Relaxed point defects in Lu2I2Cl (C2/m)

Each is one defect in a periodic cell, named by the atoms that it adds and removes. Nearby atoms may have rearranged, and its site needn't be the most stable one. Unless it was free, the lattice is the bulk crystal's, which may come from another functional.

One interstitial Cl atom (Cl11I20Lu20, charge +3), loosely relaxed in r2SCAN+rVV10:
51
Lattice="-6.9133 0 9.9017 -8.6617 9.6555 0.1987 -8.6617 -9.6555 0.1987" pbc="T T T"
I -2.561 -0.099 0.113
I -11.306 -5.803 0.317
I -11.199 -1.842 0.274
I -11.322 1.964 0.366
I -11.319 5.749 0.387
Lu -3.953 1.582 2.051
Lu -12.6 -3.482 2.213
Lu -3.894 -2.065 2.298
Lu -12.55 0.118 2.484
Lu -12.539 3.833 2.512
Cl -9.947 0.015 3.021
Cl -9.915 3.839 3.005
Cl -9.96 7.707 3.044
Cl -10.069 -7.718 3.103
Cl -10.068 -3.846 3.095
Cl -12.698 -5.77 3.422
I -6.696 -1.998 3.56
I -6.721 1.845 3.601
I -15.369 0.061 3.748
I -15.361 3.855 3.732
I -15.386 -3.792 3.792
Lu -10.572 -1.857 4.819
Lu -10.538 1.955 4.801
Lu -10.524 5.739 4.793
Lu -10.563 -5.789 4.96
Lu -19.249 -0.045 5.017
Lu -5.051 -0.078 5.216
Lu -13.726 -1.835 5.409
Lu -13.628 1.961 5.378
Lu -13.632 5.736 5.382
Lu -13.999 -5.799 5.722
I -8.888 0.002 6.445
I -8.794 3.864 6.437
I -8.94 -3.841 6.489
I -17.545 -1.925 6.608
I -17.589 1.928 6.672
Cl -14.3 0.064 7.174
Cl -14.28 3.847 7.168
Cl -14.296 7.654 7.164
Cl -14.379 -7.873 7.265
Cl -14.367 -3.699 7.253
Lu -11.678 0.091 7.718
Lu -11.652 3.839 7.699
Lu -11.731 -3.75 7.844
Lu -20.339 -2.015 7.902
Lu -20.392 1.849 8.007
I -12.969 -5.789 9.763
I -12.983 1.957 9.838
I -12.963 5.787 9.809
I -12.935 -1.853 9.868
I -21.568 -0.067 10.031

One interstitial Cl atom (Cl11I20Lu20, charge -1), loosely relaxed in r2SCAN+rVV10:
51
Lattice="-6.9133 0 9.9017 -8.6617 9.6555 0.1987 -8.6617 -9.6555 0.1987" pbc="T T T"
I -2.642 -0.015 0.218
I -11.241 -5.804 0.392
I -11.317 -1.939 0.416
I -11.3 1.917 0.401
I -11.293 5.789 0.401
Lu -3.868 -1.925 2.33
Lu -3.774 1.938 2.326
Cl -5.462 3.865 2.328
Lu -12.432 -3.876 2.529
Lu -12.536 -0.009 2.531
Lu -12.479 3.86 2.539
Cl -9.851 -7.767 3.085
Cl -9.846 -3.826 3.085
Cl -9.956 -0.079 3.067
Cl -9.9 3.861 3.053
Cl -9.952 7.799 3.069
I -6.639 -2.016 3.554
I -15.306 0.064 3.758
I -7.049 1.661 3.814
I -15.283 3.852 3.781
I -15.722 -3.612 4.029
Lu -10.534 -5.79 4.821
Lu -10.478 1.911 4.831
Lu -10.479 5.819 4.838
Lu -10.599 -1.947 4.864
Lu -19.255 0.019 5.066
Lu -13.681 -5.79 5.201
Lu -4.994 0.016 5.169
Lu -13.663 -1.956 5.376
Lu -13.555 1.929 5.39
Lu -13.554 5.793 5.387
I -8.868 -3.856 6.487
I -8.913 3.873 6.546
I -8.944 -0.08 6.565
I -17.53 1.957 6.687
I -17.606 -1.835 6.768
Cl -14.251 -7.648 7.14
Cl -14.298 -0.019 7.13
Cl -14.305 7.751 7.131
Cl -14.251 -3.938 7.152
Cl -14.254 3.863 7.154
Lu -11.691 -3.889 7.694
Lu -11.705 -0.032 7.703
Lu -11.67 3.865 7.744
Lu -20.374 -1.889 7.902
Lu -20.355 1.964 7.892
I -12.907 -1.957 9.82
I -12.909 1.824 9.772
I -12.906 5.906 9.766
I -12.888 -5.782 9.868
I -21.58 0.039 10.027

One interstitial Cl atom (Cl11I20Lu20, charge +2, atomic moments summing to 0.4 μB), loosely relaxed in r2SCAN+rVV10:
51
Lattice="-6.9133 0 9.9017 -8.6617 9.6555 0.1987 -8.6617 -9.6555 0.1987" pbc="T T T"
I -2.551 -0.107 0.09
I -11.298 -5.811 0.299
I -11.214 -1.831 0.276
I -11.334 1.956 0.381
I -11.327 5.752 0.383
Lu -3.94 1.546 2.051
Lu -12.598 -3.48 2.236
Lu -3.886 -2.04 2.318
Lu -12.55 0.108 2.51
Lu -12.54 3.854 2.524
Cl -9.952 0 3.029
Cl -9.925 3.859 3.019
Cl -9.954 7.723 3.038
Cl -10.069 -7.722 3.087
Cl -10.073 -3.863 3.085
Cl -12.714 -5.792 3.388
I -6.701 -2 3.563
I -6.725 1.846 3.592
I -15.357 3.853 3.749
I -15.383 -3.79 3.792
I -15.364 0.051 3.758
Lu -10.593 -1.881 4.827
Lu -10.542 1.95 4.803
Lu -10.541 5.774 4.806
Lu -10.603 -5.796 4.967
Lu -19.266 -0.038 5.028
Lu -5.039 -0.071 5.207
Lu -13.7 -1.859 5.408
Lu -13.624 1.955 5.383
Lu -13.626 5.762 5.383
Lu -13.979 -5.804 5.696
I -8.885 -0.003 6.433
I -8.798 3.865 6.419
I -8.933 -3.842 6.472
I -17.543 -1.913 6.618
I -17.591 1.927 6.674
Cl -14.295 0.051 7.173
Cl -14.272 3.862 7.168
Cl -14.301 7.676 7.175
Cl -14.374 -7.862 7.273
Cl -14.364 -3.725 7.262
Lu -11.679 0.053 7.7
Lu -11.653 3.863 7.692
Lu -11.731 -3.781 7.806
Lu -20.348 -1.967 7.882
Lu -20.395 1.851 7.986
I -12.968 -5.79 9.805
I -12.964 1.952 9.825
I -12.957 5.798 9.817
I -12.913 -1.864 9.868
I -21.572 -0.048 10.066

Lu in place of one I atom (Cl10I19Lu21, charge +2), relaxed in r2SCAN+rVV10:
50
Lattice="-6.9133 0 9.9017 -8.6617 9.6555 0.1987 -8.6617 -9.6555 0.1987" pbc="T T T"
I -2.612 -0.001 0.232
I -11.416 -1.881 0.336
I -11.308 -5.787 0.419
I -11.495 1.859 0.425
I -11.274 5.779 0.431
I -15.185 0.072 0.874
Lu -3.893 -1.912 2.316
Lu -3.873 1.943 2.327
Lu -12.519 -3.819 2.492
Lu -12.541 3.85 2.544
Lu -12.556 -0.007 2.689
Cl -9.912 -3.807 3.029
Cl -9.898 -7.767 3.094
Cl -9.913 0.02 3.066
Cl -9.938 3.839 3.065
Cl -9.856 7.81 3.05
Lu -15.905 -0.785 3.531
I -6.675 -1.963 3.609
I -6.664 1.995 3.607
I -15.371 -3.78 3.761
I -15.34 3.725 3.763
Lu -10.527 -5.749 4.817
Lu -10.561 5.795 4.843
Lu -10.408 -1.905 4.856
Lu -10.564 1.947 4.878
Lu -19.347 0.068 5.121
Lu -5.051 0.017 5.249
Lu -13.609 -5.76 5.44
Lu -13.668 1.792 5.426
Lu -13.649 5.748 5.408
Lu -13.465 -1.846 5.461
I -8.825 -3.856 6.503
I -17.392 -1.812 6.541
I -8.822 0.052 6.521
I -8.867 3.925 6.495
I -17.507 1.949 6.677
Cl -14.236 -3.816 7.163
Cl -14.275 3.826 7.17
Cl -14.258 7.752 7.238
Cl -14.261 -7.724 7.255
Cl -14.225 -0.026 7.265
Lu -11.681 3.844 7.729
Lu -11.635 -3.829 7.779
Lu -11.609 0.035 7.803
Lu -20.339 -1.979 7.869
Lu -20.342 2.034 7.895
I -12.931 -5.757 9.835
I -12.916 5.824 9.823
I -12.888 -1.911 9.889
I -12.901 1.956 9.89

Lu in place of one I atom (Cl10I19Lu21, charge +4), loosely relaxed in r2SCAN+rVV10:
50
Lattice="-6.9133 0 9.9017 -8.6617 9.6555 0.1987 -8.6617 -9.6555 0.1987" pbc="T T T"
I -6.301 -6.855 0.222
I -6.209 6.714 0.165
I -2.727 -0.012 0.268
I -11.537 -5.593 0.429
I -11.392 -1.813 0.408
Lu -13.941 -0.051 0.443
I -11.591 5.553 0.429
I -11.44 1.771 0.467
Lu -3.949 -2.013 2.212
Lu -3.935 2.024 2.231
Lu -12.559 -3.729 2.638
Lu -12.601 3.715 2.654
Cl -9.951 -7.604 2.956
Lu -12.273 -0.006 3.02
Cl -9.972 7.609 2.953
Cl -9.94 -3.759 3.081
Cl -9.963 3.778 3.07
Cl -9.728 -0.001 3.204
I -15.255 0.003 3.54
I -6.673 1.936 3.546
I -6.669 -1.942 3.554
I -15.362 -3.918 3.808
I -15.391 3.908 3.861
Lu -10.527 -5.724 4.789
Lu -19.132 0.019 4.805
Lu -10.539 5.731 4.78
Lu -10.493 -1.936 4.986
Lu -10.509 1.952 4.976
Lu -4.967 0.019 5.121
Lu -13.659 -5.774 5.399
Lu -13.674 5.787 5.415
Lu -13.672 -1.973 5.482
Lu -13.676 1.969 5.515
I -8.876 3.91 6.546
I -8.87 -3.873 6.574
I -17.488 -1.892 6.556
I -8.871 0.024 6.635
I -17.528 1.916 6.63
Cl -14.26 -7.753 7.074
Cl -14.24 7.788 7.08
Cl -14.335 -0.002 7.174
Cl -14.29 -3.971 7.268
Cl -14.293 3.983 7.283
Lu -11.714 -3.806 7.687
Lu -20.259 -1.906 7.723
Lu -11.712 3.835 7.705
Lu -11.722 0.01 7.795
Lu -20.298 1.938 7.753
I -13.024 -2.003 9.843
I -13.005 2.037 9.841

Lu in place of one I atom (Cl10I19Lu21, charge -2), relaxed in r2SCAN+rVV10:
50
Lattice="-6.9133 0 9.9017 -8.6617 9.6555 0.1987 -8.6617 -9.6555 0.1987" pbc="T T T"
I -2.624 0.008 0.256
I -11.379 -5.748 0.447
I -11.367 -1.909 0.412
I -14.956 0.065 0.48
I -11.433 1.869 0.457
I -11.302 5.764 0.454
Lu -3.836 -1.922 2.377
Lu -3.859 2 2.384
Lu -12.545 -3.677 2.643
Lu -12.539 3.809 2.592
Lu -12.494 -0.101 2.715
Cl -9.925 -7.673 3.111
Cl -9.889 -3.875 3.109
Cl -9.833 0.051 3.126
Cl -9.933 3.863 3.122
Cl -9.824 7.782 3.092
Lu -15.716 -0.803 3.252
I -6.663 -1.951 3.6
I -6.66 1.98 3.619
I -15.437 -3.802 3.826
I -15.367 3.741 3.765
Lu -10.578 -5.757 4.906
Lu -10.417 -1.908 4.885
Lu -10.606 1.938 4.919
Lu -10.609 5.799 4.907
Lu -19.212 0.046 5.111
Lu -4.966 0.027 5.213
Lu -13.477 -1.803 5.3
Lu -13.712 1.711 5.294
Lu -13.629 -5.715 5.411
Lu -13.672 5.741 5.413
I -8.813 -3.848 6.529
I -8.821 0.071 6.548
I -8.892 3.888 6.523
I -17.572 -1.954 6.698
I -17.543 1.992 6.702
Cl -14.263 -3.757 7.139
Cl -14.316 3.773 7.133
Cl -14.277 -7.709 7.208
Cl -14.247 -0.038 7.214
Cl -14.291 7.756 7.186
Lu -11.67 -3.82 7.698
Lu -11.65 0.023 7.729
Lu -11.739 3.846 7.698
Lu -20.369 -1.926 7.926
Lu -20.352 1.997 7.917
I -12.917 -5.734 9.84
I -12.934 5.816 9.84
I -12.863 -1.899 9.887
I -12.916 1.951 9.889

Lu in place of one I atom (Cl10I19Lu21, charge +3, atomic moments summing to 0.4 μB), loosely relaxed in r2SCAN+rVV10:
50
Lattice="-6.9133 0 9.9017 -8.6617 9.6555 0.1987 -8.6617 -9.6555 0.1987" pbc="T T T"
I -2.615 0.008 0.232
I -11.416 -1.884 0.339
I -11.296 -5.791 0.434
I -11.483 1.858 0.421
I -11.277 5.796 0.44
I -15.178 0.092 0.865
Lu -3.906 -1.881 2.303
Lu -3.879 1.942 2.337
Lu -12.521 -3.825 2.502
Lu -12.564 3.863 2.458
Lu -12.553 -0.023 2.666
Cl -9.906 -3.814 3.029
Cl -9.859 7.827 3.043
Cl -9.895 -7.771 3.094
Cl -9.91 0.004 3.058
Cl -9.966 3.842 3.081
Lu -15.912 -0.809 3.499
I -6.687 -1.961 3.601
I -6.681 1.999 3.609
I -15.388 -3.785 3.766
I -15.321 3.713 3.761
Lu -10.515 -5.752 4.816
Lu -10.527 5.831 4.833
Lu -10.396 -1.921 4.853
Lu -10.508 1.913 4.866
Lu -19.337 0.08 5.125
Lu -5.062 0.026 5.251
Lu -13.619 -5.765 5.444
Lu -13.688 1.761 5.429
Lu -13.68 5.784 5.427
Lu -13.469 -1.859 5.458
I -8.812 -3.866 6.509
I -17.388 -1.802 6.549
I -8.819 0.041 6.532
I -8.878 3.93 6.501
I -17.502 1.952 6.687
Cl -14.243 -3.819 7.162
Cl -14.24 3.823 7.152
Cl -14.261 7.762 7.244
Cl -14.266 -7.72 7.26
Cl -14.227 -0.038 7.262
Lu -11.638 -3.846 7.763
Lu -11.608 0.014 7.826
Lu -11.656 3.858 7.809
Lu -20.339 -1.965 7.883
Lu -20.344 2.038 7.898
I -12.943 -5.751 9.832
I -12.928 5.828 9.83
I -12.889 -1.918 9.879
I -12.908 1.955 9.883

Lu in place of one I atom (Cl10I19Lu21, charge +1, atomic moments summing to 0.5 μB), relaxed in r2SCAN+rVV10:
50
Lattice="-6.9133 0 9.9017 -8.6617 9.6555 0.1987 -8.6617 -9.6555 0.1987" pbc="T T T"
I -2.6 0 0.219
I -11.438 -1.866 0.337
I -11.307 -5.769 0.393
I -11.522 1.833 0.433
I -11.289 5.743 0.408
I -15.271 0.065 1.019
Lu -3.885 -1.924 2.299
Lu -3.857 1.96 2.319
Lu -12.508 -3.817 2.511
Lu -12.541 3.834 2.547
Lu -12.611 -0.015 2.736
Cl -9.91 -3.811 3.037
Cl -9.93 3.821 3.047
Cl -9.875 7.717 3.006
Cl -9.909 -7.683 3.053
Cl -9.948 0.011 3.066
I -6.655 -1.957 3.606
I -6.655 1.976 3.612
I -15.344 -3.735 3.744
Lu -16.122 -0.67 3.73
I -15.32 3.717 3.77
Lu -10.542 -5.746 4.829
Lu -10.55 5.763 4.835
Lu -10.477 -1.904 4.857
Lu -10.563 1.934 4.873
Lu -19.249 0.049 5.052
Lu -4.965 0.021 5.216
Lu -13.608 -5.753 5.422
Lu -13.64 1.793 5.449
Lu -13.622 5.753 5.393
Lu -13.506 -1.838 5.497
I -8.824 -3.839 6.47
I -8.822 0.04 6.495
I -8.843 3.907 6.477
I -17.362 -1.868 6.552
I -17.508 1.986 6.689
Cl -14.236 -7.743 7.238
Cl -14.246 -3.842 7.18
Cl -14.26 3.85 7.171
Cl -14.224 7.765 7.211
Cl -14.222 0.003 7.305
Lu -11.666 3.858 7.715
Lu -11.638 -3.845 7.751
Lu -20.309 -1.969 7.844
Lu -11.605 0.025 7.791
Lu -20.322 2.026 7.876
I -12.937 -5.77 9.837
I -12.903 5.843 9.811
I -12.878 -1.923 9.882
I -12.88 1.973 9.889

Lu in place of one I atom (Cl10I19Lu21, charge -1, atomic moments summing to 0.4 μB), loosely relaxed in r2SCAN+rVV10:
50
Lattice="-6.9133 0 9.9017 -8.6617 9.6555 0.1987 -8.6617 -9.6555 0.1987" pbc="T T T"
I -2.628 0.016 0.243
I -11.383 -5.728 0.443
I -11.374 -1.904 0.406
I -11.305 5.772 0.445
I -14.98 0.077 0.519
I -11.445 1.871 0.458
Lu -3.853 -1.912 2.349
Lu -3.872 2.012 2.356
Lu -12.545 -3.672 2.637
Lu -12.546 3.812 2.574
Lu -12.511 -0.121 2.731
Cl -9.921 -7.664 3.072
Cl -9.881 -3.871 3.088
Cl -9.844 0.045 3.112
Cl -9.943 3.848 3.104
Cl -9.832 7.739 3.051
Lu -15.76 -0.82 3.238
I -6.649 -1.941 3.604
I -6.656 1.982 3.638
I -15.447 -3.801 3.84
I -15.361 3.773 3.761
Lu -10.556 -5.757 4.874
Lu -10.404 -1.914 4.865
Lu -10.607 1.931 4.904
Lu -10.587 5.789 4.89
Lu -19.152 0.047 5.063
Lu -4.927 0.024 5.217
Lu -13.471 -1.819 5.333
Lu -13.723 1.738 5.325
Lu -13.612 -5.724 5.42
Lu -13.659 5.75 5.417
I -8.815 -3.862 6.541
I -8.831 0.062 6.549
I -8.91 3.879 6.536
I -17.556 -1.937 6.708
I -17.544 1.984 6.733
Cl -14.256 -3.775 7.149
Cl -14.317 3.796 7.147
Cl -14.259 -7.718 7.217
Cl -14.264 -0.039 7.21
Cl -14.274 7.762 7.194
Lu -11.668 -3.804 7.716
Lu -11.659 0.022 7.742
Lu -11.744 3.835 7.724
Lu -20.362 -1.947 7.948
Lu -20.347 2.005 7.935
I -12.921 -5.731 9.846
I -12.878 -1.9 9.885
I -12.926 1.946 9.889
I -12.945 5.82 9.855

Lu in place of one Cl atom (Cl9I20Lu21, charge +2), relaxed in r2SCAN+rVV10:
50
Lattice="-6.9133 0 9.9017 -8.6617 9.6555 0.1987 -8.6617 -9.6555 0.1987" pbc="T T T"
I -11.055 -1.928 0.28
I -3.3 -0.025 0.284
I -11.03 1.869 0.252
I -11.482 -5.919 0.437
I -11.458 5.884 0.45
Lu -3.644 -1.946 2.537
Lu -12.478 -0.002 2.543
Lu -3.642 1.931 2.53
Lu -12.478 -3.868 2.572
Lu -12.49 3.869 2.58
Cl -9.74 -7.701 3.064
Cl -9.887 -3.776 3.075
Cl -9.908 -0.006 3.147
Cl -9.897 3.776 3.08
Cl -9.739 7.688 3.077
I -6.478 -1.878 3.488
I -6.475 1.866 3.495
I -15.288 -3.969 3.732
I -15.311 -0.01 3.666
I -15.301 3.945 3.731
Lu -10.417 -5.721 4.855
Lu -10.671 -1.916 4.921
Lu -10.67 1.923 4.916
Lu -10.436 5.726 4.86
Lu -18.99 0.001 5.057
Lu -4.763 -0.006 5.215
Lu -13.503 -5.837 5.362
Lu -13.516 5.834 5.364
Lu -13.798 -1.898 5.475
Lu -13.793 1.893 5.463
I -8.873 -3.776 6.557
I -17.158 -1.927 6.621
I -9.069 0.021 6.642
I -17.162 1.952 6.607
I -8.879 3.807 6.551
Cl -14.13 -7.769 7.143
Cl -14.303 -4.083 7.109
Cl -14.319 4.086 7.111
Cl -14.136 7.771 7.147
Lu -12.055 0.004 7.616
Lu -11.738 -3.879 7.678
Lu -11.756 3.88 7.673
Lu -20.186 -1.94 7.892
Lu -20.183 1.941 7.886
Lu -15.666 0.019 8.575
I -13.696 -1.902 9.615
I -13.654 1.916 9.611
I -12.799 -5.844 9.832
I -12.8 5.866 9.832
I -21.347 0.014 10.005

I in place of one Lu atom (Cl10I21Lu19, charge +2), relaxed in r2SCAN+rVV10:
50
Lattice="-6.9133 0 9.9017 -8.6617 9.6555 0.1987 -8.6617 -9.6555 0.1987" pbc="T T T"
I -11.232 -5.735 0.322
I -2.602 -0.014 0.276
I -11.253 5.697 0.344
I -11.263 1.885 0.439
I -11.246 -1.899 0.45
Lu -3.714 2.09 2.249
Lu -3.726 -2.09 2.253
Lu -12.486 -3.803 2.513
Lu -12.501 3.793 2.51
Lu -12.509 -0.003 2.571
Cl -9.872 -7.491 2.989
Cl -9.873 7.492 2.982
Cl -9.884 -3.814 3.055
Cl -9.881 0.002 3.135
Cl -9.898 3.807 3.053
I -6.631 -1.996 3.541
I -6.618 1.983 3.533
I -15.312 -0.018 3.742
I -15.307 -3.829 3.781
I -15.317 3.806 3.77
Lu -10.413 -5.744 4.825
Lu -10.431 5.756 4.813
Lu -10.571 -1.931 4.867
Lu -10.589 1.938 4.86
I -20.588 -0.009 5.114
Lu -13.593 -5.673 5.379
Lu -13.64 -1.9 5.426
Lu -13.656 1.895 5.431
Lu -13.609 5.668 5.377
Lu -6.004 -0.002 5.611
I -8.811 -3.794 6.477
I -8.822 3.825 6.455
I -8.825 0.024 6.579
I -17.587 -1.936 6.703
I -17.562 1.969 6.702
Cl -14.199 -7.544 7.217
Cl -14.233 -3.829 7.21
Cl -14.287 -0.004 7.229
Cl -14.241 3.841 7.214
Cl -14.199 7.546 7.228
Lu -11.63 -3.823 7.759
Lu -11.708 -0.004 7.774
Lu -11.635 3.835 7.752
Lu -20.21 -2.063 8.029
Lu -20.202 2.055 8.007
I -12.868 -5.786 9.873
I -12.849 -1.932 9.894
I -21.506 0.016 9.941
I -12.841 1.94 9.875
I -12.878 5.796 9.895

I in place of one Lu atom (Cl10I21Lu19, charge +4), loosely relaxed in r2SCAN+rVV10:
50
Lattice="-6.9133 0 9.9017 -8.6617 9.6555 0.1987 -8.6617 -9.6555 0.1987" pbc="T T T"
I -11.258 -5.655 0.281
I -2.56 -0.008 0.319
I -11.261 5.628 0.292
I -11.165 -1.897 0.504
I -11.169 1.88 0.506
Lu -3.734 -2.177 2.098
Lu -3.72 2.176 2.102
Lu -12.504 -3.759 2.57
Lu -12.467 -0.007 2.59
Lu -12.512 3.741 2.568
Cl -9.889 -7.371 2.945
Cl -9.895 7.378 2.94
Cl -9.892 -3.8 3.071
Cl -9.9 3.797 3.069
Cl -9.839 -0.005 3.152
I -6.644 -2.073 3.496
I -6.64 2.054 3.49
I -15.299 -0.007 3.671
I -15.335 -3.788 3.817
I -15.333 3.779 3.819
I -3.326 -0.002 4.422
Lu -10.4 -5.698 4.84
Lu -10.406 5.707 4.829
Lu -10.543 -1.914 4.875
Lu -10.55 1.917 4.871
Lu -13.655 -5.617 5.439
Lu -13.642 -1.867 5.422
Lu -13.644 1.864 5.423
Lu -13.657 5.615 5.438
Lu -6.066 -0.003 5.465
I -8.782 -3.785 6.482
I -8.787 3.801 6.473
I -8.8 0.015 6.624
I -17.713 -1.889 6.695
I -17.703 1.914 6.711
Cl -14.082 -7.624 7.164
Cl -14.257 -3.772 7.235
Cl -14.302 0 7.221
Cl -14.262 3.778 7.237
Cl -14.083 7.622 7.172
Lu -11.64 -3.739 7.729
Lu -11.645 3.742 7.723
Lu -11.709 -0.002 7.773
Lu -20.141 -2.266 8.272
Lu -20.143 2.278 8.281
I -21.406 0.006 9.836
I -12.866 -1.899 9.879
I -12.855 1.909 9.872
I -12.959 -5.708 9.96
I -12.947 5.727 9.963

I in place of one Lu atom (Cl10I21Lu19, charge -2), relaxed in r2SCAN+rVV10:
50
Lattice="-6.9133 0 9.9017 -8.6617 9.6555 0.1987 -8.6617 -9.6555 0.1987" pbc="T T T"
I -2.699 -0.049 0.289
I -11.289 -5.967 0.364
I -11.346 5.756 0.372
I -11.389 1.838 0.467
Lu -12.515 -4.027 2.334
Lu -3.845 -1.972 2.365
Lu -3.873 1.912 2.378
Lu -12.53 3.765 2.573
I -12.731 -1.212 2.942
Cl -9.917 7.688 3.011
Cl -9.946 -7.577 3.072
Cl -9.98 -3.774 3.094
Cl -9.919 3.882 3.061
Cl -9.672 0.098 3.249
I -6.615 -1.887 3.612
I -6.631 1.921 3.62
I -15.349 -3.852 3.789
I -15.353 3.938 3.794
I -15.759 0.174 4
Lu -10.539 5.808 4.832
Lu -10.61 -5.701 4.871
Lu -10.609 -1.725 4.947
Lu -10.597 1.961 4.868
Lu -19.094 0.067 4.985
Lu -4.854 0.023 5.219
Lu -13.653 -5.742 5.402
Lu -13.651 1.973 5.425
Lu -13.572 5.803 5.395
Lu -13.863 -1.811 5.577
I -8.925 -3.733 6.457
I -17.486 -1.877 6.543
I -8.866 3.909 6.486
I -8.875 0.072 6.652
I -17.601 2.077 6.75
Cl -14.238 7.702 7.134
Cl -14.27 -7.67 7.153
Cl -14.351 -3.846 7.23
Cl -14.297 3.92 7.19
Cl -14.374 0.098 7.319
Lu -11.739 -3.804 7.74
Lu -11.746 0.069 7.733
Lu -11.685 3.915 7.715
Lu -20.272 -1.901 7.918
Lu -20.338 1.94 8.002
I -12.943 -5.776 9.869
I -18.014 -2.333 9.936
I -12.922 -1.904 9.893
I -21.635 -0.027 9.903
I -12.921 1.97 9.904
I -12.926 5.807 9.853

I in place of one Lu atom (Cl10I21Lu19, charge +3, atomic moments summing to 0.4 μB), loosely relaxed in r2SCAN+rVV10:
50
Lattice="-6.9133 0 9.9017 -8.6617 9.6555 0.1987 -8.6617 -9.6555 0.1987" pbc="T T T"
I -11.238 -5.7 0.296
I -2.59 -0.013 0.317
I -11.248 5.672 0.318
I -11.218 -1.902 0.473
I -11.231 1.875 0.469
Lu -3.73 -2.154 2.187
Lu -3.72 2.156 2.176
Lu -12.493 -3.781 2.537
Lu -12.507 3.77 2.53
Lu -12.5 -0.009 2.582
Cl -9.889 -7.437 2.985
Cl -9.888 7.444 2.984
Cl -9.887 -3.795 3.06
Cl -9.869 0.001 3.143
Cl -9.9 3.793 3.057
I -6.613 -2.014 3.528
I -6.608 2.003 3.519
I -15.315 -0.012 3.709
I -15.323 -3.824 3.798
I -15.328 3.803 3.78
I -3.28 0.002 4.666
Lu -10.415 -5.708 4.829
Lu -10.421 5.721 4.823
Lu -10.567 -1.918 4.871
Lu -10.576 1.927 4.868
Lu -13.611 -5.641 5.394
Lu -13.645 -1.889 5.417
Lu -13.655 1.885 5.421
Lu -13.62 5.635 5.39
Lu -6.035 -0.003 5.581
I -8.801 -3.776 6.469
I -8.801 3.812 6.456
I -8.825 0.019 6.608
I -17.629 -1.928 6.693
I -17.602 1.962 6.691
Cl -14.16 -7.553 7.2
Cl -14.241 -3.807 7.214
Cl -14.294 -0.004 7.22
Cl -14.246 3.817 7.218
Cl -14.16 7.55 7.208
Lu -11.632 -3.782 7.743
Lu -11.635 3.784 7.732
Lu -11.716 -0.002 7.779
Lu -20.174 -2.177 8.129
Lu -20.168 2.168 8.112
I -12.896 -5.75 9.899
I -12.86 -1.928 9.891
I -21.477 0.009 9.866
I -12.857 1.935 9.877
I -12.894 5.758 9.918

I in place of one Lu atom (Cl10I21Lu19, charge -1, atomic moments summing to 0.5 μB), loosely relaxed in r2SCAN+rVV10:
50
Lattice="-6.9133 0 9.9017 -8.6617 9.6555 0.1987 -8.6617 -9.6555 0.1987" pbc="T T T"
I -2.695 -0.053 0.288
I -11.282 -5.98 0.381
I -11.33 5.786 0.384
I -11.406 1.828 0.497
Lu -12.518 -4.031 2.325
Lu -3.852 -1.935 2.375
Lu -3.871 1.897 2.387
Lu -12.522 3.865 2.454
I -12.733 -1.211 2.926
Cl -9.917 7.698 3.011
Cl -9.937 -7.583 3.082
Cl -9.978 -3.773 3.091
Cl -9.939 3.831 3.07
Cl -9.707 0.139 3.272
I -6.628 -1.917 3.599
I -6.638 1.921 3.623
I -15.366 -3.864 3.784
I -15.296 3.891 3.767
I -15.708 0.178 3.971
Lu -10.532 5.808 4.807
Lu -10.609 -5.699 4.874
Lu -10.607 -1.738 4.937
Lu -10.563 1.954 4.943
Lu -19.089 0.069 4.996
Lu -4.863 0.013 5.212
Lu -13.652 -5.739 5.395
Lu -13.571 5.792 5.375
Lu -13.7 1.956 5.505
Lu -13.879 -1.818 5.567
I -8.915 -3.742 6.448
I -17.497 -1.895 6.543
I -8.862 3.921 6.483
I -8.872 0.076 6.655
I -17.606 2.089 6.783
Cl -14.277 -7.664 7.146
Cl -14.238 7.678 7.117
Cl -14.354 -3.842 7.228
Cl -14.29 3.918 7.195
Cl -14.377 0.098 7.341
Lu -11.741 -3.791 7.718
Lu -11.741 0.067 7.762
Lu -11.67 3.906 7.752
Lu -20.275 -1.903 7.914
Lu -20.352 1.939 7.988
I -12.935 5.803 9.845
I -12.942 -5.753 9.851
I -18.023 -2.335 9.929
I -12.918 -1.901 9.889
I -21.63 -0.023 9.89
I -12.921 1.983 9.909

Cl in place of one Lu atom (Cl11I20Lu19, charge +2, atomic moments summing to 0.9 μB), loosely relaxed in r2SCAN+rVV10:
50
Lattice="-6.9133 0 9.9017 -8.6617 9.6555 0.1987 -8.6617 -9.6555 0.1987" pbc="T T T"
I -2.606 -0.019 0.23
I -11.255 -5.736 0.345
I -11.295 5.734 0.369
I -11.27 -1.907 0.46
I -11.257 1.887 0.485
Lu -3.847 2.03 2.089
Lu -3.859 -2.036 2.255
Lu -12.538 -3.778 2.539
Lu -12.544 3.799 2.524
Lu -12.552 -0.006 2.569
Cl -9.94 -3.839 3.065
Cl -9.921 0.002 3.081
Cl -9.933 3.841 3.062
Cl -10.056 7.69 3.145
Cl -10.13 -7.712 3.224
I -6.783 -2.063 3.478
I -6.609 1.954 3.506
I -15.364 -0.017 3.748
I -15.35 -3.845 3.757
I -15.365 3.799 3.754
Lu -10.458 -5.737 4.85
Lu -10.582 1.916 4.841
Lu -10.475 5.788 4.821
Lu -10.571 -1.89 4.851
Lu -5.295 -0.17 5.099
Lu -13.654 5.72 5.34
Lu -13.691 -5.673 5.429
Lu -13.655 -1.889 5.401
Lu -13.671 1.899 5.403
Cl -20.213 0.061 6.394
I -8.827 3.796 6.428
I -8.85 -3.733 6.466
I -8.792 0.017 6.462
I -17.506 -2.044 6.747
I -17.491 2.11 6.797
Cl -14.127 -7.743 7.053
Cl -14.253 -3.809 7.201
Cl -14.269 0 7.193
Cl -14.24 3.875 7.168
Cl -14.2 7.653 7.152
Lu -11.641 -3.755 7.734
Lu -11.657 0.008 7.7
Lu -11.646 3.813 7.685
Lu -20.201 -2.097 8.047
Lu -20.175 2.099 8.134
I -12.935 -5.75 9.835
I -12.881 -1.891 9.841
I -12.903 1.951 9.796
I -12.887 5.776 9.858
I -21.511 0.008 9.959
